Relaxed structures: amorphous SiO2/HfO2 with an oxide layer of 75% Yb and 25% Dy

Each slab has the added oxide between SiO2 below and HfO2 above. Learned potentials melted, quenched and relaxed it. DFT then relaxed only its middle, for up to 12 steps.

A slab (Dy2Hf24O108Si24Yb6), relaxed in r2SCAN:
164
Lattice="10.5 0 0 0 10.5 0 0 0 29" pbc="T T F"
O 6.974 1.133 5.13
O 4.211 0.313 5.311
O 9.504 0.503 5.321
O 8.792 3.213 5.32
O 1.548 0.157 5.355
Si 8.408 1.641 5.719
O 10.424 8.464 5.848
Si 5.689 0.572 5.981
Si 2.854 0.858 6.027
O 9.564 5.928 5.968
Si 0.152 10.073 6.014
O 3.076 2.492 6.102
O 7.142 5.053 6.247
Si 8.686 4.574 6.265
O 6.045 9.573 6.475
Si 9.586 7.378 6.746
O 8.088 7.968 6.845
O 4.683 4.481 6.864
O 5.433 1.809 7.018
Si 4.251 2.934 7.163
Si 5.97 5.375 7.311
O 8.391 1.663 7.354
O 5.741 6.997 7.39
Si 6.633 8.383 7.388
O 2.651 0.529 7.637
O 0.215 10.229 7.65
O 0.504 2.255 7.692
O 9.149 4.119 7.759
Si 9.465 2.589 8.156
Si 1.196 0.878 8.271
O 10.138 7.206 8.279
O 3.826 2.789 8.703
O 6.43 4.784 8.747
O 6.766 9.087 8.83
O 9.361 2.204 9.699
Si 9.635 7.077 9.813
O 1.14 0.682 9.857
O 8.705 5.742 9.88
Si 7.08 5.555 10.09
O 6.374 7.027 10.165
Si 4.185 2.498 10.279
Si 7.018 8.513 10.278
O 8.64 8.234 10.474
O 0.43 7.033 10.732
O 3.807 3.994 10.825
O 3.401 1.049 10.882
O 5.627 2.122 10.87
O 2.273 8.989 10.993
Si 2.05 0.093 11.06
Si 9.189 1.983 11.266
O 2.844 6.457 11.368
O 6.943 5.185 11.643
Si 1.682 7.572 11.644
O 6.427 9.191 11.605
O 8.856 0.464 11.759
O 8.169 3.049 11.824
Si 3.4 5.071 11.966
O 0.044 2.507 12.141
O 1.304 0.301 12.468
Yb 5.127 0.458 12.505
Yb 6.212 3.428 12.694
O 2.275 4.277 12.854
Yb 7.383 7.452 12.907
O 4.644 5.374 12.971
Yb 9.307 4.378 13.137
O 4.211 2.445 13.156
O 1.217 7.609 13.165
Si 0.594 1.468 13.324
Si 8.344 0.352 13.358
O 6.943 1.159 13.405
O 9.046 6.421 13.666
O 3.925 9.946 13.804
Si 2.957 3.166 13.885
O 8.089 9.351 13.993
O 9.731 0.972 14.088
O 7.525 4.112 14.213
O 1.742 2.114 14.264
O 0.138 4.24 14.749
O 6.367 7.199 14.672
Yb 4.313 6.246 14.912
Dy 0.276 7.09 15.027
O 3.456 4.078 15.145
O 3.132 7.919 15.303
Si 3.776 9.415 15.321
O 5.113 1.819 15.651
Yb 7.578 5.547 15.661
O 5.345 9.399 15.92
Hf 7.276 8.843 16.054
O 8.823 7.473 16.165
Si 0.264 4.373 16.366
O 5.586 5.38 16.411
O 1.291 5.679 16.517
O 3.215 10.4 16.5
Hf 4.748 3.451 16.655
O 9.292 4.97 16.741
Hf 5.39 0.66 17.227
O 7.277 10.403 17.203
O 0.67 3.192 17.423
Dy 1.776 1.062 17.741
O 6.368 2.753 17.717
O 6.93 7.783 17.829
O 0.053 10.416 17.78
O 3.806 2.187 17.939
O 3.717 4.832 17.97
O 0.281 7.69 18.007
Hf 8.986 6.601 18.205
O 3.64 7.389 18.153
O 7.36 5.306 18.496
Hf 5.396 6.212 18.502
Hf 1.861 6.266 18.515
O 10.332 5.413 19.039
O 5.23 10.024 19.01
Hf 0.108 9.273 19.322
O 2.084 10.079 19.354
Hf 6.96 3.503 19.496
Hf 7.145 9.106 19.534
Hf 3.646 3.5 19.588
Hf 0.241 3.574 19.579
Hf 3.618 8.857 19.57
O 8.764 10.092 19.711
O 2.015 4.774 19.816
O 1.824 2.285 19.896
O 8.871 2.815 19.887
O 5.316 4.808 19.869
O 8.695 7.586 19.912
O 1.911 7.597 20.044
O 5.43 7.613 20.029
O 5.367 2.327 20.096
O 3.605 3.553 21.65
O 0.112 8.801 21.646
O 3.609 8.8 21.645
O 7.117 8.8 21.647
O 0.113 3.552 21.653
O 7.117 3.55 21.653
O 0.11 1.024 21.847
O 3.607 1.023 21.845
O 7.113 1.023 21.842
O 0.109 6.271 21.846
O 3.611 6.272 21.845
O 7.109 6.271 21.841
Hf 1.859 2.139 22.136
Hf 5.36 2.137 22.129
Hf 8.862 2.141 22.134
Hf 1.859 7.386 22.127
Hf 5.361 7.387 22.13
Hf 8.86 7.389 22.128
Hf 0.109 4.801 23.239
Hf 3.608 4.801 23.237
Hf 7.11 4.803 23.236
Hf 0.11 10.049 23.233
Hf 3.609 10.048 23.232
Hf 7.112 10.052 23.232
O 1.862 3.505 23.613
O 5.357 3.506 23.601
O 8.865 3.506 23.611
O 1.862 8.752 23.602
O 5.361 8.755 23.6
O 8.863 8.755 23.603
O 1.859 0.694 23.663
O 5.361 0.696 23.654
O 8.859 0.698 23.661
O 1.858 5.948 23.66
O 5.361 5.949 23.663
O 8.856 5.95 23.66

A slab (Dy2Hf24O108Si24Yb6), relaxed in r2SCAN:
164
Lattice="10.5 0 0 0 10.5 0 0 0 29" pbc="T T F"
O 3.003 5.303 5.22
O 2.218 7.992 5.253
O 0.328 6.162 5.453
O 0.389 10.054 5.49
O 3.007 0.001 5.783
O 3.948 2.685 5.774
Si 1.937 6.441 5.758
O 8.006 0.011 5.911
O 5.602 4.932 6
O 9.13 8.247 5.979
Si 1.809 9.397 6.015
Si 4.059 4.326 6.066
O 8.254 5.712 6.218
Si 9.542 6.713 6.331
Si 9.46 9.825 6.274
Si 3.913 1.186 6.492
O 5.473 0.71 6.648
Si 6.841 5.403 6.997
Si 6.946 0.243 7.154
O 2.064 6.485 7.383
O 3.537 4.511 7.547
O 1.465 8.93 7.578
O 6.519 6.773 7.821
O 9.767 10.467 7.764
O 3.166 1.264 7.938
O 10.076 6.903 7.858
O 6.835 9.361 8.024
O 7.665 1.368 8.105
O 7.048 4.171 8.053
Si 1.074 7.456 8.218
Si 9.141 1.09 8.78
Si 6.793 7.977 8.88
O 10.055 2.446 9.016
Si 3.731 4.989 9.077
Si 3.302 2.22 9.287
O 5.009 2.403 9.251
Si 6.149 3.615 9.347
O 5.268 4.973 9.578
O 3.359 6.459 9.623
O 2.941 3.775 9.74
O 1.026 7.477 9.802
O 5.486 8.139 9.88
O 1.929 1.649 9.987
O 7.922 7.747 9.979
O 8.846 0.281 10.176
Si 0.564 2.504 10.375
Si 4.124 7.571 10.493
O 6.969 3.444 10.742
O 3.093 8.762 10.745
Si 1.521 8.424 10.996
O 0.616 9.704 11.038
O 0.738 3.885 11.146
Si 9.86 0.109 11.431
O 10.434 1.594 11.615
Yb 7.01 7.469 11.806
O 4.752 6.969 11.903
Si 6.762 4.112 12.227
O 3.408 2.178 12.288
O 1.431 7.57 12.348
O 7.598 5.526 12.379
O 5.186 4.472 12.52
O 9.211 9.919 12.734
Dy 1.788 3.415 12.984
Si 4.549 5.824 13.119
O 2.918 5.575 13.202
O 7.355 3.196 13.412
O 3.271 10.215 13.397
Si 3.868 1.202 13.479
O 7.102 8.696 13.542
Si 1.618 6.548 13.559
O 0.303 5.673 13.813
O 5.379 1.206 14.014
O 0.11 2.776 14.104
Yb 9.124 4.291 14.067
Si 8.345 9.631 14.093
O 5.237 6.472 14.379
O 3.004 1.999 14.779
O 8.297 0.532 14.921
O 1.827 7.381 14.917
O 8.915 8.544 15.182
Dy 3.168 9.128 15.177
Yb 6.727 2.144 15.262
Yb 6.779 7.43 15.507
O 8.544 5.769 15.62
Yb 10.338 1.461 15.683
O 4.956 3.665 15.737
O 2.184 4.257 15.711
O 8.666 3.122 15.834
Si 3.401 3.198 15.792
Yb 10.286 7.016 15.768
O 5.258 8.972 15.917
O 1.382 10.174 15.958
O 0.243 2.892 17.343
O 3.332 2.901 17.438
Hf 8.482 4.33 17.421
O 6.763 3.044 17.48
O 6.737 5.59 17.492
O 10.478 5.59 17.485
O 7.131 8.213 17.532
O 3.161 8.33 17.493
O 6.89 0.306 17.637
O 10.305 8.297 17.556
O 3.486 0.265 17.667
O 10.162 0.378 17.719
Hf 1.649 4.312 17.823
O 3.431 5.494 17.76
Hf 5.146 9.53 17.821
Hf 5.14 4.309 17.903
Hf 1.574 9.624 17.893
Hf 8.607 9.546 18.094
O 8.689 2.901 19.015
Hf 3.408 1.653 19.144
Hf 6.883 1.731 19.11
Hf 10.419 1.84 19.123
Hf 6.916 6.89 19.128
Hf 3.311 7.004 19.086
Hf 10.375 6.925 19.153
O 5.127 8.047 19.174
O 5.085 2.868 19.319
O 1.709 2.921 19.369
O 8.613 5.603 19.415
O 1.558 8.109 19.378
O 1.618 0.389 19.526
O 1.571 5.597 19.535
O 8.661 8.15 19.516
O 5.175 0.361 19.594
O 8.555 0.389 19.636
O 5.238 5.569 19.584
O 3.383 1.51 21.236
O 6.88 1.511 21.232
O 10.381 1.512 21.233
O 3.383 6.758 21.22
O 6.887 6.761 21.218
O 10.39 6.758 21.217
O 3.387 4.228 21.419
O 6.885 4.231 21.411
O 10.385 4.23 21.417
O 3.385 9.483 21.424
O 6.883 9.484 21.427
O 10.386 9.484 21.421
Hf 1.635 0.099 21.715
Hf 5.134 0.1 21.719
Hf 8.636 0.1 21.716
Hf 1.637 5.345 21.699
Hf 5.135 5.347 21.698
Hf 8.636 5.349 21.697
Hf 3.385 2.763 22.817
Hf 6.884 2.766 22.813
Hf 10.383 2.764 22.815
Hf 3.384 8.007 22.807
Hf 6.886 8.009 22.809
Hf 10.387 8.007 22.805
O 1.63 1.465 23.19
O 5.136 1.468 23.193
O 8.633 1.47 23.188
O 1.635 3.908 23.233
O 5.136 3.912 23.233
O 8.632 3.914 23.231
O 1.635 6.709 23.175
O 5.138 6.715 23.171
O 8.638 6.716 23.171
O 1.635 9.152 23.237
O 5.131 9.155 23.242
O 8.638 9.156 23.237

A slab (Dy2Hf24O108Si24Yb6), relaxed in r2SCAN:
164
Lattice="10.5 0 0 0 10.5 0 0 0 29" pbc="T T F"
O 0.218 3.483 5.25
O 7.656 1.917 5.324
O 2.867 2.865 5.288
O 5.545 3.432 5.255
O 0.972 0.906 5.387
O 0.403 8.743 5.444
O 8.999 10.304 5.443
O 10.279 6.094 5.561
O 8.203 4.44 5.659
Si 1.363 2.436 5.777
Si 7.058 3.302 5.872
Si 9.795 4.607 6.011
O 2.228 7.192 5.973
Si 0.024 10.211 5.965
Si 4.264 2.882 6.134
Si 7.805 0.562 6.188
Si 0.621 7.326 6.184
O 6.435 10.212 6.184
O 4.045 9.175 6.434
O 4.459 1.349 6.663
Si 3.308 7.849 6.982
Si 5.028 10.358 6.967
O 4.31 6.599 7.272
O 1.403 2.57 7.399
O 6.815 3.069 7.443
O 4.238 3.925 7.392
O 10.083 4.404 7.622
O 0.079 10.281 7.602
O 8.265 0.832 7.734
O 2.075 5.135 7.804
O 0.199 7.421 7.768
Si 3.682 5.298 8.025
Si 1.043 3.939 8.198
O 2.537 8.238 8.371
O 5.268 10.115 8.546
Si 9.358 0.05 8.655
Si 6.684 3.077 9.059
Si 1.106 7.913 9.104
O 8.701 9.159 9.081
O 5.254 2.378 9.425
O 6.686 4.588 9.572
O 3.983 5.522 9.57
O 7.569 6.919 9.61
O 1.298 3.582 9.768
O 9.895 0.877 9.914
O 0.969 9.363 9.936
Si 5.003 9.539 10.042
O 7.717 2.321 10.086
Si 7.821 8.388 10.155
O 0.978 6.839 10.282
O 4.154 8.184 10.351
O 6.476 9.165 10.545
Si 7.084 5.732 10.627
Si 4.225 6.592 10.748
Si 0.552 0.143 10.806
O 4.406 0.315 10.878
Si 4.738 1.909 10.865
O 1.58 1.319 11.16
Si 1.847 2.921 11.159
O 5.708 6.298 11.347
O 3.505 2.844 11.372
O 8.62 8.343 11.592
Si 7.683 1.98 11.692
O 8.072 5.503 11.828
O 7.878 0.38 11.937
O 3.267 6.146 11.939
O 5.967 2.158 11.994
O 10.421 10.177 12.226
O 1.182 3.817 12.339
Yb 1.071 6.046 12.255
Si 8.885 9.74 12.461
O 8.626 2.739 12.702
Yb 8.099 6.848 13.533
O 9.95 5.804 13.783
Yb 4.178 6.014 13.936
O 8.614 9.17 13.903
O 2.117 6.79 13.964
Yb 10.159 3.477 14.057
Dy 5.091 2.231 14.175
O 6.165 6.487 14.407
O 3.959 4.022 14.765
O 2.033 9.272 14.853
O 1.205 2.027 14.996
O 4.031 0.743 15.224
O 6.802 2.021 15.275
Si 2.236 7.727 15.294
O 0.828 4.55 15.518
O 8.711 4.237 15.743
O 8.504 7.297 15.739
O 3.824 7.352 15.694
Hf 1.876 0.393 15.955
O 6.476 9.405 15.973
Yb 8.66 9.404 16.011
Hf 2.446 3.684 16.104
Hf 10.013 5.963 16.108
O 1.043 7.258 16.295
Yb 6.034 7.316 16.387
Hf 7.641 2.967 16.793
O 0.147 10.089 16.79
Hf 5.042 10.482 16.796
O 2.701 2.009 17.213
O 3.173 9.831 17.323
O 2.668 4.927 17.545
O 5.638 1.653 17.648
O 9.113 1.996 17.571
O 6.909 6.304 17.946
O 9.912 5.746 18.112
O 8.454 9.213 18.114
O 5.371 8.928 18.38
O 6.994 3.716 18.583
Hf 10.428 9.603 18.76
O 1.111 0.738 19.041
O 1.386 8.272 19
Hf 2.671 2.089 19.193
Hf 8.205 5.589 19.171
Dy 1.733 5.827 19.212
Hf 3.303 8.992 19.18
Hf 10.069 2.198 19.339
O 1.22 3.42 19.375
Hf 5.943 2.275 19.503
Hf 7.073 9.09 19.549
O 4.155 3.321 19.743
O 6.714 0.454 19.798
O 3.745 0.395 19.862
O 9.303 0.358 19.919
O 9.07 3.812 19.931
O 3.582 7.177 19.852
O 8.463 7.407 19.964
O 0.035 2.059 21.476
O 5.284 2.058 21.474
O 0.037 5.56 21.477
O 5.287 5.56 21.477
O 0.036 9.058 21.476
O 5.287 9.058 21.477
O 2.757 2.057 21.671
O 8.008 2.056 21.67
O 2.757 5.555 21.671
O 8.009 5.555 21.672
O 2.758 9.054 21.672
O 8.008 9.056 21.672
Hf 3.871 0.306 21.959
Hf 9.122 0.306 21.959
Hf 3.872 3.805 21.959
Hf 9.123 3.805 21.96
Hf 3.873 7.305 21.961
Hf 9.122 7.307 21.96
Hf 1.286 2.054 23.06
Hf 6.535 2.054 23.06
Hf 1.286 5.554 23.062
Hf 6.536 5.554 23.061
Hf 1.286 9.053 23.061
Hf 6.536 9.054 23.06
O 5.239 0.309 23.433
O 10.49 0.308 23.433
O 5.24 3.808 23.432
O 10.49 3.808 23.434
O 5.239 7.308 23.435
O 10.489 7.31 23.436
O 2.431 0.304 23.482
O 7.681 0.304 23.482
O 2.432 3.804 23.485
O 7.682 3.804 23.484
O 2.431 7.302 23.484
O 7.681 7.304 23.484

A slab (Dy2Hf24O108Si24Yb6), relaxed in r2SCAN:
164
Lattice="10.5 0 0 0 10.5 0 0 0 29" pbc="T T F"
O 1.528 5.65 5.206
O 10.086 7.745 5.305
O 4.692 8.739 5.346
O 2.357 2.89 5.407
O 7.409 8.107 5.393
O 2.846 0.21 5.454
O 0.362 1.265 5.481
O 3.949 4.829 5.83
O 2.122 8.178 5.825
Si 0.961 7.053 5.887
O 8.904 10.155 5.875
Si 1.901 1.433 5.969
Si 2.369 4.428 5.96
Si 8.849 8.543 6.026
O 8.444 2.309 6.106
O 6.804 4.389 6.119
Si 3.306 9.261 6.053
Si 5.981 8.136 6.157
Si 9.491 1.085 6.326
Si 5.364 5.053 6.6
O 5.612 6.641 6.64
Si 8.04 3.655 6.93
O 9.398 4.539 7.182
O 1.598 4.3 7.416
O 0.579 6.617 7.404
O 6.166 9.104 7.465
O 1.927 1.31 7.602
O 8.875 8.168 7.6
O 3.611 9.394 7.652
O 9.86 1.13 7.913
Si 0.256 5.11 7.92
O 5.057 4.369 8.031
O 7.438 3.297 8.407
Si 4.966 9.235 8.543
O 0.626 9.795 8.637
Si 0.757 1.27 8.718
Si 9.745 9.029 8.728
Si 6.14 4.01 9.171
O 5.098 7.842 9.4
O 0.008 5.034 9.52
O 5.166 10.497 9.536
O 6.261 5.435 9.936
O 0.996 1.806 10.134
O 5.498 2.893 10.115
O 9.004 9.112 10.076
Si 5.736 6.853 10.568
Si 10.115 4.897 11.13
Si 5.109 10.496 11.163
O 8.574 4.352 11.291
O 6.974 7.433 11.374
Si 4.927 2.963 11.642
O 4.057 9.345 11.554
O 10.211 6.464 11.738
O 4.552 6.711 11.681
O 6.613 10.389 11.777
O 4.477 1.346 11.854
O 3.534 3.656 11.898
O 2.154 7.526 11.941
Yb 1.878 2.393 11.96
O 0.57 3.965 11.987
Dy 8.697 8.327 11.988
Si 3.687 7.922 12.335
O 8.274 1.932 12.352
O 6.21 3.545 12.452
Si 7.839 3.507 12.493
Si 0.864 7.121 12.821
Si 7.438 0.663 12.989
O 0.106 8.494 13.255
O 8.456 9.969 13.484
O 1.548 0.974 13.608
O 8.31 4.171 13.884
O 3.84 8.376 13.859
O 1.103 6.176 14.061
O 6.557 1.157 14.199
Yb 3.25 10.353 14.443
Yb 10.468 10.219 14.63
O 8.609 6.631 14.997
Si 8.195 5.058 15.244
O 9.675 1.586 15.377
O 3.231 1.77 15.511
Dy 0.945 2.783 15.641
Yb 7.473 8.359 15.693
O 6.747 4.883 15.925
O 1.913 9.699 15.886
Yb 0.482 6.279 16.02
Yb 7.594 1.29 16.068
O 9.528 4.567 16.146
O 1.903 4.67 16.248
O 9.084 9.561 16.163
O 6.082 9.838 16.195
O 5.762 2.455 16.479
Si 4.28 1.909 16.691
O 4.185 0.601 17.736
O 0.532 8.111 17.667
O 0.653 2.95 17.84
O 7.89 2.891 17.756
O 3.779 3.011 17.779
Hf 6.005 4.248 17.758
O 7.503 8.179 17.798
O 4.066 8.471 17.911
O 4.214 5.487 17.992
Hf 2.2 9.416 17.974
O 0.541 0.206 18.054
O 7.639 0.293 18.084
O 0.524 5.545 18.132
Hf 2.343 4.404 18.238
O 7.662 5.395 18.18
Hf 5.791 9.549 18.192
Hf 9.348 9.51 18.233
Hf 9.371 4.227 18.342
O 5.849 2.844 19.352
Hf 4.138 6.941 19.439
Hf 0.643 1.643 19.492
Hf 7.619 1.726 19.498
Hf 7.521 6.876 19.52
Hf 0.561 6.976 19.533
Hf 4.053 1.754 19.565
O 2.26 8.079 19.55
O 9.316 8.065 19.642
O 5.849 8.094 19.669
O 2.449 0.302 19.787
O 9.41 2.805 19.778
O 2.33 2.879 19.762
O 5.764 0.342 19.9
O 9.354 0.292 19.942
O 2.376 5.609 19.918
O 9.363 5.54 19.993
O 5.85 5.604 19.955
O 0.604 1.464 21.59
O 4.104 1.462 21.591
O 7.607 1.465 21.591
O 0.607 6.712 21.589
O 4.105 6.712 21.586
O 7.605 6.714 21.589
O 0.609 4.186 21.785
O 4.107 4.185 21.786
O 7.607 4.187 21.784
O 0.611 9.437 21.787
O 4.107 9.436 21.787
O 7.607 9.438 21.785
Hf 2.36 0.051 22.076
Hf 5.857 0.051 22.076
Hf 9.359 0.051 22.074
Hf 2.358 5.3 22.073
Hf 5.857 5.301 22.072
Hf 9.358 5.301 22.071
Hf 0.608 2.714 23.174
Hf 4.108 2.715 23.176
Hf 7.608 2.715 23.174
Hf 0.609 7.964 23.173
Hf 4.107 7.963 23.173
Hf 7.606 7.965 23.173
O 2.355 1.423 23.546
O 5.857 1.422 23.546
O 9.358 1.419 23.546
O 2.36 6.672 23.543
O 5.856 6.671 23.543
O 9.356 6.669 23.544
O 2.358 3.864 23.603
O 5.858 3.863 23.6
O 9.358 3.86 23.597
O 2.358 9.113 23.605
O 5.857 9.112 23.602
O 9.358 9.109 23.597

A slab (Dy2Hf24O108Si24Yb6), relaxed in r2SCAN:
164
Lattice="10.5 0 0 0 10.5 0 0 0 29" pbc="T T F"
O 2.196 9.582 5.192
O 3.457 1.497 5.332
O 4.907 9.695 5.351
O 2.229 6.995 5.477
O 3.56 4.339 5.574
O 10.252 8.343 5.708
Si 3.481 10.419 5.763
Si 1.383 8.343 5.911
O 7.583 8.795 5.962
Si 2.72 5.62 6.241
Si 3.714 2.834 6.261
Si 6.082 9.27 6.427
O 9.355 0.16 6.547
O 10.402 2.577 6.472
O 1.267 4.969 6.562
Si 9.071 9.065 6.618
O 5.261 2.635 6.782
O 6.335 0.138 7.242
Si 0.986 3.529 7.236
Si 9.438 1.567 7.328
O 5.471 8.047 7.291
O 2.467 2.821 7.358
O 3.37 10.364 7.403
O 7.912 2.169 7.481
O 3.667 6.087 7.487
O 1.453 8.596 7.517
Si 6.341 1.71 7.598
O 9.073 8.654 8.207
Si 4.519 7.212 8.3
Si 2.511 9.425 8.421
O 0.241 3.894 8.609
O 10.253 1.353 8.722
O 9.43 6.233 8.948
O 3.45 8.221 9.011
O 5.919 1.725 9.153
O 5.485 6.507 9.392
O 1.701 10.261 9.491
Si 9.114 7.807 9.55
Si 10.094 4.906 9.706
Si 0.162 0.166 9.797
O 7.64 7.873 10.29
O 9.936 9.188 10.293
O 8.922 4.083 10.457
Si 6.549 1.408 10.603
O 7.837 0.461 10.729
Si 6.328 6.914 10.72
O 0.604 5.46 10.874
O 0.252 1.024 11.149
O 6.762 2.894 11.238
O 7.007 5.599 11.433
Si 7.717 4.129 11.543
O 5.411 0.718 11.564
O 5.465 7.686 11.791
O 9.529 7.299 11.994
Yb 8.441 9.485 12.143
Si 0.34 6.319 12.252
Si 0.799 0.554 12.578
O 1.601 9.678 12.56
O 1.671 7.15 12.655
O 8.207 4.033 13.088
Si 5.581 0.889 13.157
O 1.734 1.727 13.163
O 9.88 0.387 13.415
O 7.175 0.879 13.617
O 4.918 2.32 13.573
O 10.413 5.512 13.581
Si 1.685 8.444 13.643
Yb 8.307 6.376 13.735
O 7.442 8.496 13.749
Dy 5.168 7.869 13.89
O 4.997 10.154 14.009
Yb 8.849 2.189 14.069
O 6.308 5.982 14.439
O 3.067 8.485 14.449
Si 1.626 2.122 14.731
O 0.452 8.666 14.674
O 0.256 2.948 14.907
Si 4.519 2.673 15.096
O 2.92 3.026 15.123
O 1.603 0.739 15.615
Yb 7.01 10.089 15.592
O 5.43 3.846 15.711
O 8.894 6.141 15.735
Dy 0.287 5.066 15.77
Si 5.761 5.423 15.849
O 8.784 1.111 15.919
Yb 3.63 9.959 15.938
O 4.881 1.352 15.97
Hf 10.25 9.97 16.04
O 1.832 6.346 16.228
O 4.467 6.28 16.242
O 5.415 8.795 16.191
O 8.628 8.883 16.366
O 6.749 5.793 17.146
Hf 8.499 7.009 17.497
O 0.417 8.813 17.575
O 6.977 0.474 17.703
O 3.216 0.541 17.832
O 10.445 0.72 17.823
O 10.449 3.341 17.76
Hf 5.136 7.388 17.837
O 3.324 8.41 17.758
O 3.276 3.119 17.935
O 7.006 3.093 17.897
O 10.318 6.151 17.909
Hf 1.608 7.19 17.921
Yb 5.157 1.813 18.117
Hf 8.615 1.815 18.078
O 6.936 8.13 18.193
Hf 1.648 1.868 18.302
O 5.004 5.623 19.034
O 1.865 5.64 19.219
O 8.406 5.653 19.215
Hf 6.804 4.492 19.288
Hf 10.29 4.608 19.332
Hf 3.418 4.409 19.424
Hf 3.379 9.734 19.422
Hf 6.968 9.74 19.387
Hf 10.422 9.76 19.416
O 5.168 0.291 19.572
O 8.65 0.478 19.575
O 1.63 0.481 19.743
O 8.736 3.179 19.789
O 4.991 8.321 19.785
O 1.621 8.41 19.833
O 8.84 8.459 19.762
O 1.566 3.174 19.866
O 5.16 3.192 19.874
O 3.398 4.323 21.485
O 6.9 4.325 21.484
O 10.399 4.324 21.483
O 3.395 9.571 21.465
O 6.897 9.572 21.467
O 10.399 9.572 21.465
O 3.403 1.799 21.674
O 6.902 1.801 21.675
O 10.4 1.801 21.674
O 3.4 7.047 21.668
O 6.899 7.046 21.667
O 10.399 7.046 21.666
Hf 1.65 8.164 21.95
Hf 5.15 8.163 21.95
Hf 1.652 2.915 21.97
Hf 5.151 2.915 21.971
Hf 8.65 2.917 21.97
Hf 8.65 8.162 21.95
Hf 3.401 0.325 23.053
Hf 6.901 0.326 23.054
Hf 10.401 0.326 23.053
Hf 3.399 5.583 23.064
Hf 6.899 5.583 23.064
Hf 10.399 5.582 23.063
O 1.648 4.291 23.439
O 5.149 4.291 23.438
O 8.648 4.291 23.439
O 1.651 9.538 23.418
O 5.148 9.537 23.417
O 8.653 9.536 23.418
O 1.651 1.476 23.489
O 5.153 1.476 23.492
O 8.651 1.475 23.492
O 1.649 6.732 23.483
O 5.149 6.733 23.485
O 8.649 6.732 23.485

A slab (Dy2Hf24O108Si24Yb6), relaxed in r2SCAN:
164
Lattice="10.5 0 0 0 10.5 0 0 0 29" pbc="T T F"
O 2.8 1.732 5.099
O 3.78 4.45 5.192
O 2.109 9.531 5.331
O 5.702 6.305 5.447
O 2.849 6.98 5.524
Si 4.111 5.93 5.843
Si 3.501 2.99 5.881
O 8.087 7.658 5.917
Si 2.239 0.499 6.029
O 0.204 7.961 6.229
Si 1.842 8.138 6.173
O 8.111 5.045 6.32
Si 7.133 6.383 6.319
O 4.866 2.257 6.371
O 9.102 10.183 6.434
O 0.777 1.049 6.456
O 8.94 2.442 6.744
Si 9.228 8.556 6.687
Si 9.775 1.052 7.043
O 2.535 3.349 7.146
O 3.264 0.193 7.311
Si 8.142 3.76 7.345
O 4.159 5.885 7.466
O 6.579 3.515 7.623
O 2.259 8.384 7.742
Si 5.511 2.351 7.845
O 6.653 6.576 7.861
O 4.837 8.443 7.875
Si 3.508 9.333 8.205
Si 5.133 6.892 8.31
O 8.918 8.432 8.277
O 6.283 1.079 8.491
O 9.939 0.973 8.663
Si 2.794 3.078 8.715
O 4.367 2.756 8.914
O 8.663 4.085 8.856
O 1.985 1.754 9.116
O 2.343 4.41 9.536
Si 0.746 0.867 9.638
O 1.144 9.772 9.689
Si 8.503 8.573 9.828
O 3.738 9.764 9.754
O 5.012 6.722 9.925
Si 6.874 0.828 9.985
O 7.863 10.059 10.073
Si 7.836 3.718 10.249
O 6.284 4.069 10.181
O 1.7 7.074 10.236
O 7.368 7.599 10.447
O 7.85 2.023 10.548
O 9.826 8.261 10.677
Si 0.94 8.457 10.655
Si 2.002 5.499 10.753
O 5.6 0.7 11.001
O 0.333 1.46 11.024
Si 5.92 7.398 11.127
Si 4.421 10.075 11.192
O 8.409 4.294 11.611
O 0.729 5.046 11.588
Yb 5.077 4.545 11.722
O 3.292 5.444 11.706
O 5.205 8.735 11.669
O 1.386 8.9 12.146
O 3.371 0.057 12.326
Yb 9.357 1.075 12.294
O 5.989 6.375 12.401
Dy 9.713 5.252 12.931
O 8.577 9.855 13.103
Si 2.011 10.03 13.141
O 0.931 0.735 13.434
O 9.496 7.293 13.38
O 9.229 2.535 13.829
O 5.447 3.784 13.797
Si 8.762 8.559 14.004
O 2.683 3.569 14.516
Yb 6.119 6.356 14.631
O 2.298 9.401 14.59
O 7.367 8.056 14.734
Yb 7.391 2.902 14.769
O 7.928 5.043 14.797
Dy 0.724 2.309 14.884
Si 4.238 3.807 14.937
O 0.148 4.832 15.202
O 4.127 5.374 15.431
O 9.458 8.937 15.489
Si 9.138 4.933 15.99
O 4.789 2.866 16.146
Yb 0.983 9.031 16.147
O 7.001 1.453 16.178
Hf 2.01 4.972 16.216
O 0.344 0.835 16.493
O 8.906 3.389 16.472
O 1.816 7.006 16.644
O 6.139 7.2 16.602
O 1.884 2.998 16.797
O 8.953 6.27 16.827
Hf 8.077 8.09 16.84
Yb 8.79 1.288 17.416
Hf 5.528 1.705 17.587
O 7.438 9.923 17.692
O 6.61 4.832 17.912
O 3.799 0.681 18.043
Hf 1.688 1.446 18.035
O 0.817 5.085 17.973
O 1.71 9.762 18.031
O 3.553 5.318 18.085
O 9.778 8.569 18.114
Hf 5.502 6.454 18.282
Hf 2.093 6.721 18.625
O 7.31 2.087 18.744
O 3.923 7.838 18.721
O 10.335 2.137 18.775
O 6.988 7.638 19.033
O 5.056 2.867 19.178
O 2.109 2.844 19.501
Hf 7.018 3.895 19.548
Hf 0.253 3.951 19.544
Hf 3.428 9.64 19.466
Hf 0.243 9.405 19.599
Hf 7.145 9.492 19.61
Hf 3.617 4.065 19.707
O 8.884 4.666 19.959
O 1.661 8.078 19.987
O 5.348 10.284 20.027
O 8.916 10.336 20.119
O 1.812 0.261 20.154
O 1.885 5.327 20.187
O 5.38 5.305 20.151
O 0.112 4.059 21.763
O 3.612 4.059 21.759
O 7.112 4.057 21.762
O 0.111 9.309 21.759
O 3.613 9.307 21.76
O 7.112 9.308 21.761
O 0.112 1.336 21.957
O 3.613 1.334 21.956
O 7.113 1.335 21.958
O 0.114 6.587 21.954
O 3.613 6.585 21.958
O 7.114 6.584 21.957
Hf 1.861 0.223 22.242
Hf 5.363 0.222 22.244
Hf 8.861 0.224 22.244
Hf 1.862 5.473 22.245
Hf 5.362 5.473 22.245
Hf 8.863 5.472 22.245
Hf 0.113 2.808 23.345
Hf 3.613 2.808 23.343
Hf 7.112 2.81 23.345
Hf 0.113 8.057 23.343
Hf 3.613 8.058 23.345
Hf 7.114 8.057 23.344
O 1.865 4.103 23.717
O 5.358 4.103 23.718
O 8.859 4.104 23.719
O 1.861 9.353 23.715
O 5.362 9.352 23.718
O 8.861 9.353 23.717
O 1.862 1.662 23.768
O 5.362 1.662 23.769
O 8.863 1.664 23.77
O 1.861 6.912 23.77
O 5.363 6.912 23.769
O 8.865 6.912 23.77
